Relaxed structures: Fm-3m Pt(111) on R-3m KBiS2(10-14)

16 cells of Pt(111) on 3 of KBiS2(10-14), with [2-1-1] along [3-2-1-1]; the film is strained by +2.1% and −1.5% in the plane and −0.2% along its normal. The learned potential PET-MAD placed the film on the substrate, for up to three pairs of terminations. DFT then relaxed up to 6 Å on each side of the interface, with the rest of the substrate held and the rest of the film rigid, and the same atoms of each slab alone.

The interface (Bi21K21Pt96S42), relaxed in r2SCAN+rVV10:
180
Lattice="4.1079 8.7516 0 -8.2157 8.7516 0 0 0 46.08" pbc="T T F"
K -4.104 5.927 6.935
K 0.004 5.927 6.935
K -4.104 14.679 6.935
S -6.163 8.368 7.038
S -2.055 8.368 7.038
S 2.053 8.368 7.038
Bi -0.003 1.424 7.23
Bi -4.111 10.175 7.23
Bi -0.003 10.175 7.23
S -2.053 3.549 7.285
S -6.161 12.301 7.285
S -2.053 12.301 7.285
S 0.002 1.493 9.837
S -4.106 10.245 9.837
S 0.002 10.245 9.837
Bi -2.052 3.572 9.958
Bi -6.16 12.323 9.958
Bi -2.052 12.323 9.958
K -6.158 7.834 10.09
K -2.05 7.834 10.09
K 2.058 7.834 10.09
S -4.106 5.46 10.179
S 0.001 5.46 10.179
S -4.106 14.211 10.179
S -2.054 3.449 12.938
S -6.162 12.2 12.938
S -2.054 12.2 12.938
K 0 1.039 13.081
Bi -4.108 5.415 13.081
Bi 0 5.415 13.081
K -4.108 9.791 13.081
K 0 9.791 13.081
Bi -4.108 14.166 13.081
S -6.162 7.381 13.224
S -2.054 7.381 13.224
S 2.054 7.381 13.224
S -4.108 5.377 15.928
S 0 5.377 15.928
S -4.108 14.129 15.928
K -2.054 2.967 16.071
Bi -6.162 7.343 16.071
Bi -2.054 7.343 16.071
Bi 2.054 7.343 16.071
K -6.162 11.719 16.071
K -2.054 11.719 16.071
S 0 0.557 16.214
S -4.108 9.309 16.214
S 0 9.309 16.214
S -6.162 7.305 18.917
S -2.054 7.305 18.917
S 2.054 7.305 18.917
Bi 0 0.519 19.06
K -4.108 4.895 19.06
K 0 4.895 19.06
Bi -4.108 9.271 19.06
Bi 0 9.271 19.06
K -4.108 13.647 19.06
S -2.054 2.485 19.204
S -6.162 11.237 19.204
S -2.054 11.237 19.204
S 0.023 9.242 21.849
S 0.011 0.509 21.87
Bi -2.055 2.569 21.887
S -4.107 9.248 21.873
Bi -2.095 11.299 21.918
S -4.107 4.399 22.046
Bi -6.17 11.295 22.042
S -0.035 4.436 22.066
K -2.046 6.846 22.119
K 2.078 6.826 22.098
K -6.166 6.854 22.108
S -4.05 13.176 22.087
S -6.188 11.234 24.768
K -0.202 0.444 24.979
K -4.025 8.963 24.998
K 0.046 8.991 25.018
Bi 0.112 4.721 25.236
Bi -4.169 4.534 25.265
S -2.061 11.312 25.323
S -2.157 2.867 25.408
S -1.996 6.486 25.408
S 2.236 6.592 25.364
Bi -4.293 13.069 25.361
S -6.277 7.042 26.319
Pt -1.928 3.241 27.747
Pt -2.078 6.113 27.727
Pt 2.621 6.585 27.703
Pt -2.587 11.461 27.657
Pt -2.976 14.172 27.748
Pt -5.285 12.57 27.832
Pt 0.685 2.232 27.896
Pt 0.381 4.929 27.865
Pt -4.574 7.196 27.856
Pt -7.341 8.321 27.885
Pt -2.342 8.821 27.933
Pt 2.431 9.302 27.942
Pt -0.331 13.163 27.878
Pt 0.165 7.702 27.953
Pt -4.948 9.903 27.969
Pt -0.069 10.405 27.966
Pt -3.587 12.812 30.013
Pt 0.019 0.739 30.149
Pt -0.303 3.483 30.136
Pt -2.832 4.603 30.068
Pt 2.008 5.145 30.125
Pt -3.137 7.326 30.125
Pt -1.342 14.458 30.123
Pt -3.916 15.503 30.091
Pt -0.583 6.221 30.153
Pt 1.78 7.852 30.179
Pt -5.661 8.432 30.19
Pt -0.774 8.972 30.232
Pt -3.317 10.104 30.159
Pt 1.548 10.613 30.202
Pt -5.911 11.188 30.191
Pt -1.048 11.733 30.154
Pt -0.963 2.04 32.404
Pt 1.319 3.706 32.399
Pt -1.259 4.773 32.379
Pt -3.814 5.879 32.374
Pt 1.053 6.426 32.399
Pt -6.381 6.978 32.391
Pt -1.513 7.516 32.407
Pt 3.394 8.056 32.389
Pt -4.047 8.63 32.412
Pt 0.829 9.162 32.432
Pt -6.617 9.72 32.422
Pt -1.741 10.272 32.411
Pt -4.302 11.379 32.376
Pt 0.564 11.91 32.397
Pt -2.024 13.003 32.379
Pt -4.585 14.084 32.369
Pt 0.633 2.24 34.631
Pt -1.934 3.334 34.631
Pt 0.377 4.975 34.631
Pt -2.191 6.069 34.631
Pt 2.687 6.616 34.631
Pt -4.758 7.163 34.631
Pt 0.12 7.71 34.631
Pt -7.326 8.257 34.631
Pt -2.448 8.804 34.631
Pt 2.43 9.351 34.631
Pt -5.015 9.898 34.631
Pt -0.137 10.445 34.631
Pt -2.704 11.539 34.631
Pt -5.272 12.633 34.631
Pt -0.394 13.18 34.631
Pt -2.961 14.274 34.631
Pt -0.06 0.788 36.872
Pt -0.317 3.523 36.872
Pt -2.884 4.617 36.872
Pt 1.994 5.164 36.872
Pt -0.574 6.258 36.872
Pt -3.141 7.351 36.872
Pt 1.737 7.899 36.872
Pt -5.709 8.445 36.872
Pt -0.83 8.992 36.872
Pt -3.398 10.086 36.872
Pt 1.48 10.633 36.872
Pt -5.965 11.18 36.872
Pt -1.087 11.727 36.872
Pt -3.655 12.821 36.872
Pt -1.344 14.462 36.872
Pt -3.911 15.556 36.872
Pt -1.009 2.072 39.154
Pt 1.302 3.713 39.154
Pt -1.265 4.807 39.154
Pt -3.833 5.901 39.154
Pt 1.045 6.448 39.154
Pt -6.4 6.995 39.154
Pt -1.522 7.542 39.154
Pt 3.356 8.089 39.154
Pt -4.09 8.636 39.154
Pt 0.789 9.183 39.154
Pt -6.657 9.73 39.154
Pt -1.779 10.277 39.154
Pt -4.346 11.371 39.154
Pt 0.532 11.918 39.154
Pt -2.035 13.012 39.154
Pt -4.603 14.106 39.154

The strained slab of Fm-3m Pt(111) alone (Pt96), relaxed in r2SCAN+rVV10:
96
Lattice="4.1079 8.7516 0 -8.2157 8.7516 0 0 0 25.6" pbc="T T F"
Pt 0.71 2.229 7.19
Pt -1.857 3.323 7.19
Pt 0.453 4.964 7.19
Pt -2.115 6.058 7.19
Pt 2.763 6.604 7.19
Pt -4.682 7.151 7.19
Pt 0.196 7.698 7.189
Pt -7.25 8.245 7.19
Pt -2.371 8.792 7.19
Pt 2.506 9.339 7.19
Pt -4.938 9.886 7.19
Pt -0.061 10.433 7.19
Pt -2.628 11.527 7.19
Pt -5.195 12.621 7.19
Pt -0.317 13.168 7.19
Pt -2.885 14.262 7.19
Pt -0.001 0.782 9.46
Pt -0.257 3.517 9.46
Pt -2.825 4.611 9.46
Pt 2.053 5.157 9.46
Pt -0.515 6.251 9.46
Pt -3.082 7.345 9.46
Pt 1.796 7.892 9.46
Pt -5.649 8.439 9.46
Pt -0.771 8.986 9.46
Pt -3.338 10.08 9.46
Pt 1.54 10.627 9.46
Pt -5.905 11.174 9.46
Pt -1.027 11.721 9.46
Pt -3.595 12.815 9.46
Pt -1.285 14.456 9.46
Pt -3.853 15.55 9.46
Pt -0.971 2.054 11.695
Pt 1.339 3.695 11.694
Pt -1.228 4.789 11.694
Pt -3.796 5.883 11.694
Pt 1.082 6.43 11.694
Pt -6.364 6.977 11.694
Pt -1.485 7.524 11.694
Pt 3.393 8.071 11.694
Pt -4.053 8.618 11.694
Pt 0.826 9.165 11.694
Pt -6.62 9.712 11.695
Pt -1.741 10.259 11.695
Pt -4.309 11.352 11.695
Pt 0.569 11.9 11.695
Pt -1.999 12.993 11.695
Pt -4.566 14.087 11.694
Pt 0.632 2.241 13.921
Pt -1.935 3.335 13.921
Pt 0.376 4.976 13.921
Pt -2.192 6.07 13.921
Pt 2.686 6.617 13.921
Pt -4.759 7.164 13.921
Pt 0.119 7.711 13.921
Pt -7.327 8.258 13.921
Pt -2.449 8.805 13.921
Pt 2.43 9.352 13.921
Pt -5.016 9.899 13.921
Pt -0.138 10.445 13.921
Pt -2.705 11.54 13.921
Pt -5.273 12.633 13.921
Pt -0.395 13.18 13.921
Pt -2.962 14.274 13.921
Pt -0.061 0.788 16.162
Pt -0.318 3.523 16.162
Pt -2.885 4.617 16.162
Pt 1.993 5.164 16.162
Pt -0.575 6.258 16.162
Pt -3.142 7.352 16.162
Pt 1.736 7.899 16.162
Pt -5.71 8.446 16.162
Pt -0.831 8.993 16.162
Pt -3.399 10.087 16.162
Pt 1.479 10.634 16.162
Pt -5.966 11.181 16.162
Pt -1.088 11.728 16.162
Pt -3.655 12.822 16.162
Pt -1.345 14.463 16.162
Pt -3.912 15.557 16.162
Pt -1.01 2.073 18.443
Pt 1.301 3.714 18.443
Pt -1.266 4.808 18.443
Pt -3.834 5.902 18.443
Pt 1.045 6.449 18.443
Pt -6.401 6.996 18.443
Pt -1.523 7.543 18.443
Pt 3.355 8.09 18.443
Pt -4.09 8.637 18.443
Pt 0.788 9.184 18.443
Pt -6.658 9.731 18.443
Pt -1.78 10.278 18.443
Pt -4.347 11.371 18.443
Pt 0.531 11.918 18.443
Pt -2.036 13.013 18.443
Pt -4.604 14.106 18.443
